Relaxed crystal structures

Hf5AlPb2 (I4/mcm), relaxed in r2SCAN:
{"group": "I4/mcm", "cell": {"a": 11.136, "c": 5.553}, "sites": [["Hf", "4b", 0, 0.5, 0.25], ["Hf", "16k", 0.0745, 0.213, 0], ["Al", "4a", 0, 0, 0.25], ["Pb", "8h", 0.1656, 0.6656, 0]]}
